Relaxed structures from a DFT study of the reaction O-Sn(NMe2)3* + H2O → O-Sn(NMe2)2(OH)* + HNMe2 (co-reactant's ligand exchange; following O-H* + Sn(NMe2)4 → O-Sn(NMe2)3* + HNMe2; the grafted Sn is bonded to one O of the surface) on hydroxylated bixbyite In2O3(111), with 3.4 bridging OH per nm²

They can include metastable forms and reference structures, such as a clean host or a free molecule. Learned potentials proposed many of the starting structures, and made any amorphous part.

A slab (C6H31In48N3O79Sn), relaxed in r2SCAN+rVV10 with the first 49 atoms held:
168
Lattice="14.3236 0 0 -7.1618 12.4046 0 0 0 30" pbc="T T F"
H 4.276 0.312 6.001
H 11.913 3.546 6
H 5.291 8.563 6
H 0.086 6.326 6.257
H -1.729 9.163 6.256
H 1.632 9.319 6.257
O 4.125 0.157 6.938
O 12.12 3.493 6.937
O 5.232 8.755 6.94
O -0.043 6.332 7.211
O 1.694 9.202 7.21
O -1.659 9.272 7.21
O 3.449 5.996 7.622
O -3.696 6.416 7.621
O 0.241 12.394 7.621
O 8.838 3.029 7.812
O 5.363 3.233 7.812
O 7.277 6.14 7.812
O 10.528 0.13 7.859
O 2.008 3.218 7.858
O 8.942 9.052 7.859
In -1.904 5.331 8.169
In 3.492 8.091 8.17
In -1.595 11.385 8.169
In 3.666 1.933 8.328
In 7.031 1.986 8.265
In 10.812 2.209 8.328
In 9.084 5.096 8.264
In 5.364 5.319 8.264
In 7 8.26 8.328
In -0.003 8.269 8.389
In 1.7 5.216 8.525
In -3.497 8.32 8.525
In 1.79 11.269 8.525
In 0.347 2.245 8.673
In -5.394 10.978 8.673
In 5.04 11.583 8.672
O 1.87 0.644 8.817
O 12.826 1.298 8.816
O 6.782 10.46 8.818
O -0.257 4.351 9.133
O 3.517 10.007 9.134
O -3.268 10.448 9.133
O 5.279 0.783 9.196
O 11.002 4.181 9.196
O 5.198 7.437 9.195
O -1.653 7.294 9.305
O 1.667 7.327 9.305
O -0.021 10.185 9.306
O 5.456 4.944 10.325
O 8.722 5.167 10.341
O 7.341 2.203 10.354
O 3.481 2.353 10.51
O 7.449 8.202 10.518
O 10.528 1.83 10.578
O 1.948 4.891 10.681
O -3.905 8.264 10.68
O 1.951 11.663 10.73
O 0.302 2.027 10.834
O -5.558 11.143 10.829
O 5.258 11.642 10.835
In 2.065 0.875 11.14
In 12.546 1.35 11.142
In 5.417 1.29 11.195
In 10.488 4.009 11.223
In 5.566 7.067 11.204
In 6.889 10.176 11.153
In 0.013 4.148 11.298
In -3.587 10.328 11.295
In 3.575 10.347 11.321
In 7.163 4.101 11.372
In 1.787 6.934 11.447
In 8.904 6.967 11.449
In -2.062 7.379 11.445
In 3.816 4.223 11.455
In 0.261 10.5 11.462
In 8.763 1.18 11.625
O -0.284 6.261 11.767
O 1.875 9.039 11.775
O -1.597 9.534 11.761
O -1.907 3.399 11.91
O -3.257 12.384 11.926
O 5.185 9.038 11.951
O 10.837 5.905 12.121
O 3.761 6.431 12.129
O 6.863 0.058 12.174
O 5.567 3.051 12.355
O 6.995 6.012 12.366
O 8.872 3.261 12.451
O 12.701 0.921 13.247
O 1.667 1.006 13.272
O 7.231 10.461 13.254
O 9.026 7.484 13.44
O -3.907 10.18 13.43
O 0.297 3.976 13.472
O 3.305 4.086 13.465
O 3.591 10.683 13.506
O 9.054 0.732 13.748
O 1.492 6.996 13.8
O -1.875 7.616 13.764
In -0.338 6.052 13.949
In 2.102 9.093 13.933
In -1.816 9.666 13.927
O 0.348 10.217 13.889
In -1.62 3.09 14.062
In 5.374 9.424 14.116
In -3.733 12.348 14.077
In -7.118 12.393 14.161
In 3.492 6.077 14.326
In -3.667 6.349 14.303
In 7.13 0.041 14.359
In 10.992 0.221 14.431
In 5.165 3.21 14.418
In 7.273 6.31 14.428
In 8.748 9.297 14.427
In 1.877 2.937 14.494
In 8.932 2.992 14.578
O 10.945 2.359 14.828
O -1.98 5.088 14.79
O 3.777 8.161 14.778
O -1.916 11.562 14.767
O 6.937 2.164 14.864
O 8.952 5.117 14.909
O 5.453 5.268 14.897
O 6.921 8.301 15.037
O 3.652 1.839 15.056
O 0.017 1.929 15.346
O 5.651 11.34 15.289
O -5.454 11.414 15.363
O 2.174 4.804 15.7
O -4.071 8.17 15.665
H -0.29 1.775 16.259
H 5.608 11.354 16.252
H -5.446 11.57 16.314
O 3.455 12.364 16.514
H -4.215 8.034 16.606
H -0.189 10.08 16.625
H 2.315 4.788 16.65
H 1.56 10.419 16.651
N 0.31 12.127 16.692
H 5.933 1.133 17.01
N 8.961 2.875 16.995
C 0.588 10.723 17.048
H 11.059 3.09 17.088
H 7.755 4.573 17.131
H 10.143 4.595 17.146
H -1.734 11.86 17.117
H 12.02 0.602 17.18
H 6.864 3.05 17.15
C 6.229 0.15 17.372
Sn 9.131 0.836 17.362
O 12.917 0.863 17.536
C 7.759 3.549 17.514
C 10.167 3.561 17.501
H 0.6 10.577 18.136
H 12.753 1.148 18.439
H 6.355 0.17 18.464
H 7.749 3.594 18.61
H 10.202 3.557 18.598
H 3.616 11.361 18.932
N 9.483 0.554 19.341
C 3.008 11.749 19.751
H 8.099 1.978 20.026
H 2.316 10.954 20.072
C 8.613 1.079 20.37
H 3.674 11.96 20.6
H 7.847 0.357 20.695
H 9.196 1.354 21.261

A slab (C6H31In48N3O79Sn), relaxed in r2SCAN+rVV10 with the first 49 atoms held:
168
Lattice="14.3236 0 0 -7.1618 12.4046 0 0 0 30" pbc="T T F"
H 4.276 0.312 6.001
H 11.913 3.546 6
H 5.291 8.563 6
H 0.086 6.326 6.257
H -1.729 9.163 6.256
H 1.632 9.319 6.257
O 4.125 0.157 6.938
O 12.12 3.493 6.937
O 5.232 8.755 6.94
O -0.043 6.332 7.211
O 1.694 9.202 7.21
O -1.659 9.272 7.21
O 3.449 5.996 7.622
O -3.696 6.416 7.621
O 0.241 12.394 7.621
O 8.838 3.029 7.812
O 5.363 3.233 7.812
O 7.277 6.14 7.812
O 10.528 0.13 7.859
O 2.008 3.218 7.858
O 8.942 9.052 7.859
In -1.904 5.331 8.169
In 3.492 8.091 8.17
In -1.595 11.385 8.169
In 3.666 1.933 8.328
In 7.031 1.986 8.265
In 10.812 2.209 8.328
In 9.084 5.096 8.264
In 5.364 5.319 8.264
In 7 8.26 8.328
In -0.003 8.269 8.389
In 1.7 5.216 8.525
In -3.497 8.32 8.525
In 1.79 11.269 8.525
In 0.347 2.245 8.673
In -5.394 10.978 8.673
In 5.04 11.583 8.672
O 1.87 0.644 8.817
O 12.826 1.298 8.816
O 6.782 10.46 8.818
O -0.257 4.351 9.133
O 3.517 10.007 9.134
O -3.268 10.448 9.133
O 5.279 0.783 9.196
O 11.002 4.181 9.196
O 5.198 7.437 9.195
O -1.653 7.294 9.305
O 1.667 7.327 9.305
O -0.021 10.185 9.306
O 5.457 4.944 10.325
O 8.721 5.165 10.342
O 7.343 2.203 10.355
O 3.481 2.353 10.508
O 7.448 8.2 10.518
O 10.527 1.83 10.579
O 1.949 4.891 10.681
O -3.905 8.264 10.681
O 1.952 11.664 10.731
O 0.302 2.027 10.834
O -5.558 11.142 10.828
O 5.259 11.642 10.836
In 2.066 0.875 11.138
In 12.545 1.349 11.144
In 5.419 1.29 11.195
In 10.487 4.007 11.224
In 5.566 7.067 11.205
In 6.888 10.175 11.152
In 0.013 4.148 11.296
In -3.587 10.327 11.293
In 3.575 10.35 11.324
In 7.164 4.1 11.375
In 1.787 6.935 11.447
In 8.903 6.965 11.449
In -2.062 7.377 11.444
In 3.816 4.223 11.454
In 0.262 10.5 11.462
In 8.765 1.18 11.63
O -0.283 6.261 11.766
O 1.876 9.04 11.775
O -1.596 9.534 11.759
O -1.907 3.399 11.908
O -3.255 12.384 11.925
O 5.183 9.038 11.951
O 10.837 5.903 12.12
O 3.761 6.431 12.129
O 6.867 0.06 12.173
O 5.565 3.052 12.354
O 6.995 6.012 12.367
O 8.872 3.257 12.457
O 12.697 0.921 13.249
O 1.667 1.004 13.267
O 7.234 10.456 13.25
O 9.028 7.483 13.44
O -3.907 10.181 13.43
O 0.297 3.976 13.47
O 3.304 4.085 13.464
O 3.59 10.686 13.512
O 9.056 0.728 13.761
O 1.492 6.997 13.8
O -1.874 7.615 13.761
In -0.337 6.051 13.948
In 2.104 9.095 13.932
In -1.817 9.665 13.923
O 0.349 10.22 13.888
In -1.62 3.09 14.059
In 5.374 9.422 14.116
In -3.733 12.348 14.073
In -7.12 12.39 14.151
In 3.492 6.076 14.326
In 10.656 6.347 14.303
In 7.131 0.042 14.357
In 5.162 3.209 14.416
In 7.274 6.306 14.431
In 8.748 9.295 14.425
In 10.992 0.221 14.458
In 1.877 2.935 14.49
In 8.931 2.984 14.588
O 10.95 2.359 14.831
O -1.979 5.089 14.789
O 3.777 8.16 14.778
O -1.913 11.561 14.761
O 6.928 2.155 14.857
O 8.952 5.115 14.908
O 5.452 5.266 14.895
O 6.922 8.3 15.037
O 3.65 1.836 15.055
O 0.024 1.93 15.34
O 5.644 11.34 15.279
O -5.458 11.414 15.36
O 2.173 4.803 15.698
O -4.067 8.17 15.664
H 5.649 11.367 16.244
H -0.261 1.764 16.257
H -5.454 11.573 16.31
H -0.217 10.094 16.507
H 2.308 4.791 16.649
H -4.214 8.032 16.604
O 3.459 12.387 16.56
H 1.525 10.407 16.681
N 0.291 12.124 16.74
H 5.897 1.13 16.966
N 8.954 2.853 16.973
C 0.531 10.697 17.03
H 6.859 3.022 17.13
H 11.053 3.076 17.112
H 10.133 4.58 17.071
H -1.77 11.858 17.056
H 12.056 0.537 17.203
H 7.749 4.542 17.243
C 6.175 0.151 17.354
Sn 9.105 0.82 17.409
O 12.993 0.745 17.497
C 7.751 3.489 17.54
C 10.149 3.564 17.475
H 0.461 10.472 18.1
H 6.232 0.188 18.448
H 12.961 0.773 18.456
H 7.741 3.43 18.635
H 10.144 3.62 18.57
H 11.103 1.765 19.435
N 9.269 0.728 19.457
H 11.259 0.044 19.867
H 0.431 11.924 19.868
C 10.618 0.938 19.957
H 1.979 11.083 20.086
C 1.465 12.053 20.186
H 10.578 1.2 21.022
H 1.447 12.3 21.256

A slab (C6H31In48N3O79Sn), relaxed in r2SCAN+rVV10 with the first 49 atoms held:
168
Lattice="14.3236 0 0 -7.1618 12.4046 0 0 0 30" pbc="T T F"
H 4.276 0.312 6.001
H 11.913 3.546 6
H 5.291 8.563 6
H 0.086 6.326 6.257
H -1.729 9.163 6.256
H 1.632 9.319 6.257
O 4.125 0.157 6.938
O 12.12 3.493 6.937
O 5.232 8.755 6.94
O -0.043 6.332 7.211
O 1.694 9.202 7.21
O -1.659 9.272 7.21
O 3.449 5.996 7.622
O -3.696 6.416 7.621
O 0.241 12.394 7.621
O 8.838 3.029 7.812
O 5.363 3.233 7.812
O 7.277 6.14 7.812
O 10.528 0.13 7.859
O 2.008 3.218 7.858
O 8.942 9.052 7.859
In -1.904 5.331 8.169
In 3.492 8.091 8.17
In -1.595 11.385 8.169
In 3.666 1.933 8.328
In 7.031 1.986 8.265
In 10.812 2.209 8.328
In 9.084 5.096 8.264
In 5.364 5.319 8.264
In 7 8.26 8.328
In -0.003 8.269 8.389
In 1.7 5.216 8.525
In -3.497 8.32 8.525
In 1.79 11.269 8.525
In 0.347 2.245 8.673
In -5.394 10.978 8.673
In 5.04 11.583 8.672
O 1.87 0.644 8.817
O 12.826 1.298 8.816
O 6.782 10.46 8.818
O -0.257 4.351 9.133
O 3.517 10.007 9.134
O -3.268 10.448 9.133
O 5.279 0.783 9.196
O 11.002 4.181 9.196
O 5.198 7.437 9.195
O -1.653 7.294 9.305
O 1.667 7.327 9.305
O -0.021 10.185 9.306
O 5.46 4.946 10.323
O 8.722 5.168 10.342
O 7.344 2.207 10.354
O 3.476 2.35 10.509
O 7.451 8.204 10.519
O 10.529 1.832 10.573
O 1.947 4.89 10.68
O -3.905 8.263 10.679
O 1.953 11.662 10.728
O 0.297 2.028 10.836
O -5.561 11.14 10.832
O 5.258 11.642 10.838
In 2.062 0.873 11.145
In 12.544 1.346 11.136
In 5.42 1.285 11.199
In 10.485 4.016 11.218
In 5.567 7.067 11.205
In 6.888 10.177 11.163
In 0.012 4.149 11.294
In -3.587 10.326 11.296
In 3.574 10.333 11.314
In 7.166 4.101 11.377
In 3.817 4.223 11.449
In 1.786 6.932 11.448
In 8.904 6.969 11.45
In -2.061 7.381 11.445
In 0.262 10.5 11.466
In 8.763 1.182 11.616
O -0.287 6.258 11.766
O 1.871 9.033 11.773
O -1.597 9.531 11.764
O -1.916 3.396 11.913
O -3.258 12.382 11.927
O 5.192 9.034 11.954
O 10.84 5.908 12.123
O 3.761 6.43 12.127
O 6.873 0.06 12.18
O 5.562 3.055 12.343
O 6.997 6.011 12.365
O 8.89 3.267 12.46
O 12.685 0.937 13.255
O 1.656 0.995 13.274
O 7.212 10.474 13.273
O 9.026 7.484 13.441
O -3.911 10.174 13.429
O 0.294 3.977 13.463
O 3.305 4.087 13.46
O 3.587 10.665 13.481
O 9.077 0.778 13.734
O 1.489 6.993 13.799
O -1.872 7.61 13.775
In -0.34 6.046 13.949
In 2.1 9.091 13.937
In -1.816 9.665 13.932
O 0.352 10.221 13.877
In -1.623 3.08 14.044
In 5.369 9.425 14.131
In -3.732 12.343 14.079
In -7.128 12.395 14.191
In 3.492 6.075 14.325
In 10.654 6.348 14.305
In 7.15 0.031 14.377
In 10.984 0.187 14.409
In 5.163 3.205 14.408
In 7.275 6.303 14.427
In 8.743 9.296 14.431
In 1.881 2.935 14.482
In 8.933 2.972 14.587
O 6.929 2.15 14.813
O -1.985 5.069 14.791
O 3.774 8.157 14.779
O -1.913 11.56 14.761
O 8.955 5.103 14.896
O 5.453 5.263 14.893
O 3.651 1.838 15.048
O 10.997 2.332 15.004
O 6.92 8.293 15.032
O 0.045 1.928 15.337
O 5.648 11.34 15.32
O -5.448 11.408 15.366
O 2.162 4.803 15.693
O -4.077 8.16 15.667
H -0.332 1.915 16.239
H 5.304 11.459 16.219
H -5.424 11.548 16.318
O 3.326 12.15 16.39
H 11.859 2.084 16.529
H 2.3 4.785 16.643
H -4.202 8.037 16.612
H -0.143 10.076 16.621
H 1.606 10.443 16.618
N 0.33 12.131 16.699
H 10.761 3.75 16.898
H 5.807 0.99 16.952
N 8.84 2.872 16.98
C 0.637 10.723 17.034
H 6.744 2.652 17.147
H 7.318 4.312 17.061
H -1.66 11.696 17.225
Sn 9.21 0.816 17.334
O 12.459 1.959 17.315
C 6.231 0.087 17.385
H 9.473 4.806 17.43
C 7.526 3.322 17.48
C 9.866 3.791 17.513
H 12.478 2.822 17.739
H 0.67 10.574 18.122
H 6.386 0.216 18.464
H 7.511 3.408 18.573
H 10.105 3.59 18.565
H 3.567 11.244 18.869
N 9.412 0.415 19.313
C 3.356 11.948 19.675
H 11.444 0.1 19.884
H 8.302 2.044 20.044
C 9.131 1.398 20.336
H 9.997 2.038 20.573
H 3.096 11.377 20.575
H 8.84 0.894 21.268

A slab (C6H31In48N3O79Sn), relaxed in r2SCAN+rVV10 with the first 49 atoms held:
168
Lattice="14.3236 0 0 -7.1618 12.4046 0 0 0 30" pbc="T T F"
H 4.276 0.312 6.001
H 11.913 3.546 6
H 5.291 8.563 6
H 0.086 6.326 6.257
H -1.729 9.163 6.256
H 1.632 9.319 6.257
O 4.125 0.157 6.938
O 12.12 3.493 6.937
O 5.232 8.755 6.94
O -0.043 6.332 7.211
O 1.694 9.202 7.21
O -1.659 9.272 7.21
O 3.449 5.996 7.622
O -3.696 6.416 7.621
O 0.241 12.394 7.621
O 8.838 3.029 7.812
O 5.363 3.233 7.812
O 7.277 6.14 7.812
O 10.528 0.13 7.859
O 2.008 3.218 7.858
O 8.942 9.052 7.859
In -1.904 5.331 8.169
In 3.492 8.091 8.17
In -1.595 11.385 8.169
In 3.666 1.933 8.328
In 7.031 1.986 8.265
In 10.812 2.209 8.328
In 9.084 5.096 8.264
In 5.364 5.319 8.264
In 7 8.26 8.328
In -0.003 8.269 8.389
In 1.7 5.216 8.525
In -3.497 8.32 8.525
In 1.79 11.269 8.525
In 0.347 2.245 8.673
In -5.394 10.978 8.673
In 5.04 11.583 8.672
O 1.87 0.644 8.817
O 12.826 1.298 8.816
O 6.782 10.46 8.818
O -0.257 4.351 9.133
O 3.517 10.007 9.134
O -3.268 10.448 9.133
O 5.279 0.783 9.196
O 11.002 4.181 9.196
O 5.198 7.437 9.195
O -1.653 7.294 9.305
O 1.667 7.327 9.305
O -0.021 10.185 9.306
O 5.455 4.944 10.325
O 8.721 5.167 10.341
O 7.341 2.203 10.354
O 3.48 2.352 10.51
O 7.449 8.202 10.518
O 10.528 1.83 10.578
O 1.948 4.891 10.681
O -3.905 8.264 10.68
O 1.951 11.663 10.73
O 0.302 2.027 10.834
O -5.558 11.143 10.829
O 5.258 11.642 10.835
In 2.065 0.875 11.141
In 12.547 1.349 11.143
In 5.417 1.289 11.196
In 10.488 4.009 11.223
In 5.565 7.067 11.205
In 6.889 10.176 11.154
In 0.014 4.148 11.298
In -3.587 10.328 11.295
In 3.575 10.347 11.321
In 7.163 4.101 11.372
In 1.787 6.934 11.448
In 8.904 6.967 11.448
In -2.062 7.379 11.445
In 3.816 4.222 11.456
In 0.261 10.5 11.464
In 8.763 1.18 11.624
O -0.283 6.261 11.766
O 1.875 9.039 11.774
O -1.597 9.534 11.761
O -1.907 3.398 11.91
O -3.257 12.384 11.927
O 5.185 9.038 11.951
O 10.838 5.905 12.12
O 3.761 6.431 12.129
O 6.864 0.059 12.174
O 5.567 3.051 12.355
O 6.995 6.012 12.365
O 8.872 3.261 12.45
O 12.703 0.921 13.249
O 1.667 1.006 13.272
O 7.233 10.46 13.254
O 9.027 7.484 13.439
O -3.907 10.18 13.431
O 0.297 3.976 13.472
O 3.305 4.086 13.465
O 3.591 10.683 13.504
O 9.054 0.733 13.746
O 1.492 6.996 13.8
O -1.874 7.616 13.764
In -0.338 6.052 13.95
In 2.103 9.094 13.933
In -1.815 9.667 13.928
O 0.349 10.218 13.887
In -1.62 3.09 14.063
In 5.375 9.424 14.116
In -3.732 12.348 14.078
In -7.116 12.392 14.163
In 3.492 6.077 14.327
In -3.667 6.35 14.304
In 7.132 0.041 14.36
In 10.992 0.221 14.428
In 5.165 3.21 14.418
In 7.274 6.309 14.427
In 8.748 9.296 14.427
In 1.878 2.936 14.494
In 8.933 2.991 14.577
O 10.945 2.359 14.828
O -1.979 5.089 14.789
O 3.777 8.161 14.777
O -1.915 11.563 14.766
O 6.938 2.164 14.863
O 8.952 5.116 14.907
O 5.453 5.268 14.895
O 6.922 8.3 15.037
O 3.653 1.839 15.056
O 0.019 1.93 15.348
O 5.653 11.337 15.288
O -5.453 11.414 15.364
O 2.175 4.804 15.7
O -4.072 8.165 15.666
H -0.285 1.779 16.263
H 5.604 11.351 16.251
H -5.447 11.571 16.314
O 3.453 12.358 16.508
H -4.222 8.022 16.604
H -0.189 10.082 16.614
H 2.312 4.792 16.651
H 1.561 10.418 16.654
N 0.312 12.128 16.695
H 5.93 1.131 17.006
N 8.96 2.874 16.998
C 0.587 10.722 17.046
H 11.058 3.094 17.095
H 7.746 4.567 17.12
H 10.138 4.597 17.134
H -1.731 11.857 17.122
H 12.018 0.597 17.179
H 6.863 3.039 17.157
C 6.23 0.151 17.373
Sn 9.136 0.835 17.365
O 12.912 0.861 17.541
C 7.756 3.546 17.513
C 10.164 3.567 17.5
H 0.59 10.569 18.134
H 12.739 1.127 18.448
H 6.355 0.178 18.465
H 7.749 3.602 18.608
H 10.196 3.575 18.597
H 3.6 11.322 18.913
N 9.519 0.553 19.34
C 3 11.717 19.735
H 2.28 10.941 20.041
H 8.195 2.02 20.056
C 8.666 1.091 20.379
H 3.667 11.894 20.59
H 7.867 0.395 20.684
H 9.258 1.315 21.277

A slab (C6H29In48N3O78Sn), relaxed in r2SCAN+rVV10 with the first 49 atoms held:
165
Lattice="14.3236 0 0 -7.1618 12.4046 0 0 0 30" pbc="T T F"
H 4.276 0.312 6.001
H 11.913 3.546 6
H 5.291 8.563 6
H 0.086 6.326 6.257
H -1.729 9.163 6.256
H 1.632 9.319 6.257
O 4.125 0.157 6.938
O 12.12 3.493 6.937
O 5.232 8.755 6.94
O -0.043 6.332 7.211
O 1.694 9.202 7.21
O -1.659 9.272 7.21
O 3.449 5.996 7.622
O -3.696 6.416 7.621
O 0.241 12.394 7.621
O 8.838 3.029 7.812
O 5.363 3.233 7.812
O 7.277 6.14 7.812
O 10.528 0.13 7.859
O 2.008 3.218 7.858
O 8.942 9.052 7.859
In -1.904 5.331 8.169
In 3.492 8.091 8.17
In -1.595 11.385 8.169
In 3.666 1.933 8.328
In 7.031 1.986 8.265
In 10.812 2.209 8.328
In 9.084 5.096 8.264
In 5.364 5.319 8.264
In 7 8.26 8.328
In -0.003 8.269 8.389
In 1.7 5.216 8.525
In -3.497 8.32 8.525
In 1.79 11.269 8.525
In 0.347 2.245 8.673
In -5.394 10.978 8.673
In 5.04 11.583 8.672
O 1.87 0.644 8.817
O 12.826 1.298 8.816
O 6.782 10.46 8.818
O -0.257 4.351 9.133
O 3.517 10.007 9.134
O -3.268 10.448 9.133
O 5.279 0.783 9.196
O 11.002 4.181 9.196
O 5.198 7.437 9.195
O -1.653 7.294 9.305
O 1.667 7.327 9.305
O -0.021 10.185 9.306
O 5.46 4.946 10.323
O 8.722 5.169 10.34
O 7.34 2.205 10.352
O 3.477 2.351 10.511
O 7.451 8.204 10.52
O 10.532 1.828 10.58
O 1.949 4.892 10.68
O -3.905 8.262 10.679
O 1.95 11.662 10.727
O 0.304 2.03 10.834
O -5.561 11.141 10.831
O 5.26 11.645 10.839
In 2.061 0.873 11.146
In 12.553 1.349 11.141
In 5.415 1.287 11.196
In 10.484 4.009 11.221
In 5.569 7.071 11.206
In 6.889 10.177 11.164
In 0.014 4.152 11.294
In -3.588 10.326 11.295
In 3.576 10.339 11.316
In 7.164 4.102 11.374
In 3.82 4.225 11.447
In 1.788 6.936 11.448
In 8.904 6.966 11.45
In -2.062 7.378 11.445
In 0.261 10.5 11.464
In 8.759 1.181 11.616
O -0.283 6.261 11.768
O 1.874 9.037 11.773
O -1.598 9.532 11.76
O -1.908 3.401 11.9
O -3.263 12.384 11.927
O 5.192 9.038 11.957
O 10.84 5.902 12.123
O 3.763 6.434 12.125
O 6.858 0.057 12.173
O 5.567 3.051 12.351
O 6.996 6.011 12.367
O 8.874 3.266 12.452
O 12.734 0.938 13.26
O 1.655 0.996 13.284
O 7.227 10.464 13.272
O 9.03 7.479 13.441
O -3.91 10.175 13.429
O 0.292 3.972 13.471
O 3.31 4.093 13.454
O 3.594 10.681 13.485
O 9.049 0.741 13.727
O 1.494 6.997 13.799
O -1.874 7.615 13.766
In 2.105 9.099 13.933
In -1.816 9.666 13.927
O 0.348 10.217 13.878
In -1.63 3.103 14.044
In -0.336 6.057 13.95
In 5.375 9.43 14.135
In -3.731 12.344 14.077
In -7.119 12.379 14.2
In 3.496 6.081 14.323
In 10.656 6.347 14.307
In 7.135 0.037 14.364
In 10.989 0.222 14.382
In 5.171 3.21 14.415
In 7.277 6.3 14.431
In 8.747 9.289 14.431
In 1.891 2.94 14.469
In 8.934 2.982 14.582
O 10.954 2.348 14.82
O -1.976 5.089 14.794
O 3.775 8.164 14.778
O -1.917 11.56 14.764
O 6.939 2.164 14.857
O 8.956 5.107 14.918
O 5.452 5.267 14.895
O 3.657 1.84 15.045
O 6.924 8.289 15.034
O 5.681 11.312 15.332
O 0.058 1.941 15.386
O -5.439 11.407 15.372
O 2.177 4.801 15.696
O -4.071 8.162 15.669
H 5.234 11.459 16.182
H -0.08 1.944 16.339
H -5.415 11.53 16.326
O 3.424 12.184 16.402
H 2.352 4.776 16.64
H -4.22 8.019 16.608
H -0.267 10.085 16.628
H 1.495 10.358 16.631
N 0.313 12.113 16.681
H 5.969 1.156 16.993
N 9.019 2.792 16.988
C 0.54 10.7 17.037
H 11.115 3.011 17.083
H 10.2 4.516 17.146
H -1.731 11.896 17.132
H 6.923 2.973 17.165
H 7.823 4.49 17.191
Sn 9.211 0.739 17.327
C 6.249 0.173 17.367
C 7.824 3.453 17.539
C 10.224 3.48 17.496
H 0.559 10.559 18.126
H 6.388 0.207 18.456
H 7.822 3.461 18.636
H 10.258 3.47 18.593
H 3.711 11.26 18.831
N 9.553 0.414 19.294
C 3.116 11.622 19.671
H 8.163 1.808 20.029
H 2.45 10.807 19.996
C 8.696 0.91 20.347
H 3.799 11.837 20.505
H 7.945 0.171 20.673
H 9.291 1.176 21.231

A slab (C4H24In48N2O79Sn), relaxed in r2SCAN+rVV10 with the first 49 atoms held:
158
Lattice="14.3236 0 0 -7.1618 12.4046 0 0 0 30" pbc="T T F"
H 4.276 0.312 6.001
H 11.913 3.546 6
H 5.291 8.563 6
H 0.086 6.326 6.257
H -1.729 9.163 6.256
H 1.632 9.319 6.257
O 4.125 0.157 6.938
O 12.12 3.493 6.937
O 5.232 8.755 6.94
O -0.043 6.332 7.211
O 1.694 9.202 7.21
O -1.659 9.272 7.21
O 3.449 5.996 7.622
O -3.696 6.416 7.621
O 0.241 12.394 7.621
O 8.838 3.029 7.812
O 5.363 3.233 7.812
O 7.277 6.14 7.812
O 10.528 0.13 7.859
O 2.008 3.218 7.858
O 8.942 9.052 7.859
In -1.904 5.331 8.169
In 3.492 8.091 8.17
In -1.595 11.385 8.169
In 3.666 1.933 8.328
In 7.031 1.986 8.265
In 10.812 2.209 8.328
In 9.084 5.096 8.264
In 5.364 5.319 8.264
In 7 8.26 8.328
In -0.003 8.269 8.389
In 1.7 5.216 8.525
In -3.497 8.32 8.525
In 1.79 11.269 8.525
In 0.347 2.245 8.673
In -5.394 10.978 8.673
In 5.04 11.583 8.672
O 1.87 0.644 8.817
O 12.826 1.298 8.816
O 6.782 10.46 8.818
O -0.257 4.351 9.133
O 3.517 10.007 9.134
O -3.268 10.448 9.133
O 5.279 0.783 9.196
O 11.002 4.181 9.196
O 5.198 7.437 9.195
O -1.653 7.294 9.305
O 1.667 7.327 9.305
O -0.021 10.185 9.306
O 5.458 4.944 10.323
O 8.722 5.168 10.339
O 7.338 2.206 10.352
O 3.478 2.35 10.512
O 7.451 8.202 10.519
O 10.533 1.826 10.577
O 1.945 4.889 10.68
O -3.906 8.264 10.68
O 1.949 11.662 10.728
O 0.301 2.029 10.835
O -5.56 11.142 10.83
O 5.261 11.645 10.84
In 2.06 0.873 11.146
In 12.551 1.349 11.145
In 5.415 1.289 11.198
In 10.491 4.015 11.216
In 5.57 7.07 11.207
In 6.89 10.176 11.163
In 0.009 4.149 11.298
In -3.589 10.326 11.296
In 3.577 10.337 11.315
In 7.162 4.103 11.371
In 3.817 4.225 11.446
In 1.787 6.934 11.446
In -2.063 7.38 11.446
In 8.905 6.966 11.453
In 0.261 10.501 11.467
In 8.759 1.178 11.611
O -0.284 6.259 11.765
O 1.875 9.037 11.769
O -1.599 9.536 11.76
O -1.914 3.394 11.918
O -3.262 12.385 11.929
O 5.192 9.037 11.956
O 10.841 5.905 12.121
O 3.762 6.433 12.122
O 6.865 0.066 12.183
O 5.571 3.05 12.357
O 8.882 3.258 12.433
O 6.999 6.009 12.367
O 12.722 0.94 13.268
O 1.649 0.994 13.281
O 7.231 10.461 13.268
O 9.033 7.476 13.443
O -3.908 10.176 13.43
O 0.287 3.969 13.473
O 3.301 4.092 13.45
O 3.591 10.684 13.481
O 9.053 0.765 13.743
O 1.492 6.999 13.795
O -1.87 7.618 13.764
In -0.336 6.055 13.947
In 2.104 9.1 13.929
In -1.817 9.668 13.928
O 0.35 10.224 13.863
In -1.635 3.097 14.071
In 5.378 9.423 14.134
In -3.734 12.344 14.079
In -7.119 12.375 14.197
In 3.491 6.084 14.32
In -3.665 6.349 14.314
In 7.139 0.032 14.376
In 10.995 0.212 14.391
In 5.15 3.218 14.418
In 7.279 6.288 14.438
In 8.748 9.285 14.433
In 1.883 2.94 14.469
In 8.991 2.995 14.544
O -1.977 5.09 14.781
O 3.773 8.166 14.773
O -1.915 11.564 14.768
O 6.919 2.181 14.883
O 10.967 2.333 14.909
O 8.963 5.089 14.886
O 5.443 5.272 14.883
O 3.644 1.84 15.043
O 6.926 8.281 15.028
O 5.699 11.293 15.328
O 0.048 1.939 15.385
O -5.437 11.405 15.37
O 2.174 4.803 15.69
O -4.066 8.162 15.667
H 5.24 11.44 16.172
H -0.105 1.946 16.336
H -5.41 11.528 16.325
H 7.685 2.369 16.384
O 3.458 12.103 16.404
H 2.34 4.785 16.637
H -4.221 8.005 16.603
H -0.273 10.016 16.585
H 1.494 10.256 16.564
N 0.356 12.031 16.697
O 8.596 2.496 16.78
C 0.554 10.603 16.997
H -1.703 11.916 17.124
H 6.111 1.141 17.168
Sn 9.245 0.68 17.298
C 6.324 0.103 17.428
H 0.59 10.427 18.08
H 6.466 0.015 18.513
H 3.793 11.616 19.233
N 9.416 0.639 19.301
H 8.077 2.235 19.583
C 10.585 0.006 19.883
H 11.409 0.714 20.059
C 8.915 1.75 20.087
H 9.68 2.517 20.274
H 3.161 11.964 20.851
H 8.563 1.387 21.061
